Relaxed crystal structures

SrInO2(NO2) (Pmmn), relaxed in r2SCAN:
{"group": "Pmmn", "origin": 2, "cell": {"a": 3.494, "b": 4.727, "c": 11.027}, "sites": [["Sr", "2a", 0.25, 0.25, 0.2313], ["In", "2a", 0.25, 0.25, 0.5733], ["N", "2a", 0.25, 0.25, 0.9427], ["O", "2b", 0.25, 0.75, 0.3216], ["O", "2b", 0.25, 0.75, 0.5723], ["O", "4e", 0.25, 0.0275, 0.8816]]}

SrInO2(NO2) (P21/m), relaxed in r2SCAN:
{"group": "P2_1/m", "cell": {"a": 5.466, "b": 3.412, "c": 11.126, "beta": 109.31}, "sites": [["In", "2e", 0.2642, 0.25, 0.0122], ["O", "2e", 0.6728, 0.25, 0.0996], ["O", "2e", 0.1361, 0.75, 0.1156], ["Sr", "2e", 0.0912, 0.25, 0.2782], ["O", "2e", 0.4762, 0.75, 0.38], ["O", "2e", 0.86, 0.75, 0.376], ["N", "2e", 0.7122, 0.75, 0.4421]]}

SrInO2(NO2) (P1), relaxed in r2SCAN:
{"group": "P1", "cell": {"a": 5.75, "b": 5.748, "c": 11.894, "alpha": 80.54, "beta": 94.63, "gamma": 119.98}, "sites": [["In", "1a", 0.333, 0, 0], ["In", "1a", 0.0052, 0.3275, 0.0001], ["In", "1a", 0.6775, 0.6551, 0.0003], ["O", "1a", 0.6602, 0.9485, 0.0973], ["O", "1a", 0.0167, 0.6294, 0.0954], ["O", "1a", 0.3375, 0.3059, 0.0951], ["O", "1a", -0.0065, 0.0256, 0.9048], ["O", "1a", 0.3505, 0.7069, 0.903], ["O", "1a", 0.6729, 0.349, 0.9051], ["Sr", "1a", 0.3421, 0.5872, 0.2298], ["Sr", "1a", 0.0054, 0.8279, 0.4999], ["Sr", "1a", 0.6686, 0.0681, 0.7703], ["N", "1a", 0.5328, 0.8283, 0.4994], ["N", "1a", 0.0055, 0.3551, 0.5003], ["N", "1a", 0.4782, 0.3007, 0.5001], ["O", "1a", 0.4106, 0.8482, 0.4092], ["O", "1a", 0.0168, 0.2749, 0.4099], ["O", "1a", 0.5901, 0.4534, 0.4097], ["O", "1a", 0.4219, 0.8088, 0.5899], ["O", "1a", -0.006, 0.2018, 0.5907], ["O", "1a", 0.5999, 0.3812, 0.5904]]}

SrInO2(NO2) (P1), relaxed in r2SCAN:
{"group": "P1", "cell": {"a": 6.625, "b": 3.283, "c": 9.081, "alpha": 92.03, "beta": 80.37, "gamma": 89.97}, "sites": [["In", "1a", 0.818, 0.24, 0.121], ["In", "1a", 0.143, 0.7175, 0.8733], ["O", "1a", 0.0475, 0.7413, 0.1197], ["O", "1a", 0.9132, 0.2172, 0.8802], ["O", "1a", 0.6053, 0.7394, 0.1014], ["O", "1a", 0.3553, 0.2174, 0.8818], ["Sr", "1a", 0.3192, 0.2462, 0.1888], ["Sr", "1a", 0.6514, 0.713, 0.8059], ["O", "1a", 0.2396, 0.7551, 0.406], ["O", "1a", 0.1227, 0.648, 0.6298], ["N", "1a", 0.2616, 0.8129, 0.5393], ["O", "1a", 0.6892, 0.204, 0.5876], ["O", "1a", 0.6835, 0.3108, 0.3627], ["N", "1a", 0.7751, 0.1393, 0.4559]]}

SrInO2(NO2) (P4bm), relaxed in r2SCAN:
{"group": "P4bm", "cell": {"a": 5.829, "c": 6.005}, "sites": [["Sr", "2a", 0, 0, 0], ["In", "2b", 0.5, 0, 0.3093], ["N", "2b", 0.5, 0, 0.8003], ["O", "4c", 0.1277, 0.6277, 0.6869], ["O", "4c", 0.2549, 0.7549, 0.2113]]}

SrInO2(NO2) (P21/c), relaxed in r2SCAN:
{"group": "P2_1/c", "cell": {"a": 10.745, "b": 6.431, "c": 5.664, "beta": 96.57}, "sites": [["In", "4e", 0.0166, 0.8778, 0.2476], ["O", "4e", 0.1124, 0.8796, 0.9296], ["O", "4e", 0.103, 0.1355, 0.4504], ["Sr", "4e", 0.2801, 1.0174, 0.7228], ["O", "4e", 0.3838, 0.8472, 0.3731], ["O", "4e", 0.3713, 0.119, 0.1625], ["N", "4e", 0.438, -0.0296, 0.2464]]}

SrInO2(NO2) (P21/c), relaxed in r2SCAN:
{"group": "P2_1/c", "cell": {"a": 11.025, "b": 6.567, "c": 5.62, "beta": 89.96}, "sites": [["In", "4e", 0.012, 0.875, 0.2445], ["O", "4e", 0.1074, 0.8786, 0.9061], ["O", "4e", 0.1001, 0.1303, 0.4258], ["Sr", "4e", 0.2734, 0.0017, 0.6499], ["O", "4e", 0.3606, 0.8452, 0.2461], ["O", "4e", 0.3775, 0.1631, 0.2482], ["N", "4e", 0.3642, 1.0057, 0.1252]]}

SrInO2(NO2) (P-1), relaxed in r2SCAN:
{"group": "P-1", "cell": {"a": 10.738, "b": 6.565, "c": 5.632, "alpha": 89.47, "beta": 91.95, "gamma": 77.2}, "sites": [["In", "2i", 0.0152, 0.8726, 0.2462], ["In", "2i", 0.0093, 0.6212, 0.7455], ["O", "2i", 0.1171, 0.8327, 0.9167], ["O", "2i", 0.1113, 0.5798, 0.4126], ["O", "2i", 0.1014, 0.0949, 0.4349], ["O", "2i", 0.1087, 0.3297, 0.9318], ["Sr", "2i", 0.2871, 0.9785, 0.6903], ["Sr", "2i", 0.286, 0.4752, 0.1466], ["O", "2i", 0.3528, 0.8062, 0.2773], ["O", "2i", 0.3995, 0.1006, 0.2813], ["N", "2i", 0.3702, 0.9581, 0.1585], ["O", "2i", 0.372, 0.2999, 0.7485], ["O", "2i", 0.4087, 0.6001, 0.7668], ["N", "2i", 0.384, 0.458, 0.6351]]}

SrInO2(NO2) (P-1), relaxed in r2SCAN:
{"group": "P-1", "cell": {"a": 10.868, "b": 6.571, "c": 5.627, "alpha": 89.82, "beta": 99.1, "gamma": 102.36}, "sites": [["In", "2i", 0.0093, 0.8783, 0.2489], ["In", "2i", 0.0145, 0.6265, 0.7507], ["O", "2i", 0.1083, 0.9163, 0.9379], ["O", "2i", 0.1141, 0.6638, 0.4424], ["O", "2i", 0.1109, 0.169, 0.4589], ["O", "2i", 0.1047, 0.4066, 0.9607], ["Sr", "2i", 0.2868, 0.0339, 0.7342], ["Sr", "2i", 0.2875, 0.5193, 0.2766], ["O", "2i", 0.3602, 0.194, 0.178], ["O", "2i", 0.4007, 0.895, 0.1877], ["N", "2i", 0.3723, 0.0386, 0.3001], ["O", "2i", 0.3674, 0.7036, 0.7092], ["O", "2i", 0.4102, 0.4073, 0.7048], ["N", "2i", 0.3808, 0.5467, 0.8261]]}

SrInO2(NO2) (P21/c), relaxed in r2SCAN:
{"group": "P2_1/c", "cell": {"a": 6.565, "b": 5.627, "c": 22.559, "beta": 111.35}, "sites": [["In", "4e", 0.8872, 0.2452, 0.0076], ["In", "4e", 0.6303, 0.7449, 0.0045], ["O", "4e", 0.9481, 0.909, 0.0584], ["O", "4e", 0.6897, 0.4049, 0.0555], ["O", "4e", 0.1949, 0.4281, 0.0505], ["O", "4e", 0.4369, 0.9237, 0.0542], ["Sr", "4e", 0.263, 0.6728, 0.1427], ["Sr", "4e", 0.7592, 0.1262, 0.1426], ["O", "4e", 0.1573, 0.2536, 0.1775], ["O", "4e", 0.4967, 0.2566, 0.1988], ["N", "4e", 0.3249, 0.135, 0.1841], ["O", "4e", 0.6685, 0.7226, 0.1857], ["O", "4e", 0.0045, 0.733, 0.2031], ["N", "4e", 0.8361, 0.6056, 0.1914]]}

SrInO2(NO2) (P21/c), relaxed in r2SCAN:
{"group": "P2_1/c", "cell": {"a": 5.639, "b": 6.549, "c": 21.56, "beta": 103.28}, "sites": [["In", "4e", 0.4991, 0.6484, 0.2493], ["In", "4e", 0.9841, 0.3966, 0.2394], ["O", "4e", 0.1114, 0.6526, 0.191], ["O", "4e", 0.606, 0.3968, 0.1946], ["O", "4e", 0.6426, 0.8997, 0.2026], ["O", "4e", 0.1165, 0.1394, 0.1926], ["Sr", "4e", 0.8126, 0.8991, 0.1099], ["Sr", "4e", 0.2539, 0.4, 0.1055], ["O", "4e", 0.3609, 0.7497, 0.0729], ["O", "4e", 0.3446, 0.0645, 0.0545], ["N", "4e", 0.234, 0.9076, 0.0659], ["O", "4e", 0.8166, 0.2546, 0.0647], ["O", "4e", 0.8136, 0.5678, 0.0438], ["N", "4e", 0.6967, 0.4166, 0.0578]]}

SrInO2(NO2) (P-1), relaxed in r2SCAN:
{"group": "P-1", "cell": {"a": 5.642, "b": 6.557, "c": 10.48, "alpha": 97.67, "beta": 88.74, "gamma": 89.79}, "sites": [["In", "1h", 0.5, 0.5, 0.5], ["In", "1f", 0.5, 0, 0.5], ["In", "2i", 0.994, 0.2451, 0.4793], ["O", "2i", 0.168, 0.4788, 0.3811], ["O", "2i", 0.6589, 0.2278, 0.3884], ["O", "2i", 0.6884, 0.7295, 0.4036], ["O", "2i", 0.1721, 0.9669, 0.3843], ["Sr", "2i", 0.9473, 0.6908, 0.2155], ["Sr", "2i", 0.3897, 0.1947, 0.2097], ["O", "2i", 0.5287, 0.5292, 0.1396], ["O", "2i", 0.5323, 0.8362, 0.1026], ["N", "2i", 0.4103, 0.6868, 0.1294], ["O", "2i", -0.0143, 0.0343, 0.1365], ["O", "2i", 0.0051, 0.3311, 0.083], ["N", "2i", 0.8735, 0.1894, 0.1143]]}

SrInO2(NO2) (P-1), relaxed in r2SCAN:
{"group": "P-1", "cell": {"a": 5.634, "b": 6.562, "c": 10.668, "alpha": 97.21, "beta": 80.54, "gamma": 90.21}, "sites": [["In", "1g", 0, 0.5, 0.5], ["In", "1b", 0, 0, 0.5], ["In", "2i", 0.5023, 0.2455, 0.4785], ["O", "2i", 0.7004, 0.4819, 0.3841], ["O", "2i", 0.1882, 0.2291, 0.3914], ["O", "2i", 0.2156, 0.7314, 0.4017], ["O", "2i", 0.7043, 0.9703, 0.382], ["Sr", "2i", 0.5385, 0.694, 0.2185], ["Sr", "2i", 0.9862, 0.1879, 0.2081], ["O", "2i", 0.4301, 0.0255, 0.1371], ["O", "2i", 0.4342, 0.3359, 0.1064], ["N", "2i", 0.5487, 0.1858, 0.1307], ["O", "2i", 0.9701, 0.533, 0.1353], ["O", "2i", 0.9687, 0.8298, 0.0819], ["N", "2i", 0.0884, 0.6897, 0.1162]]}
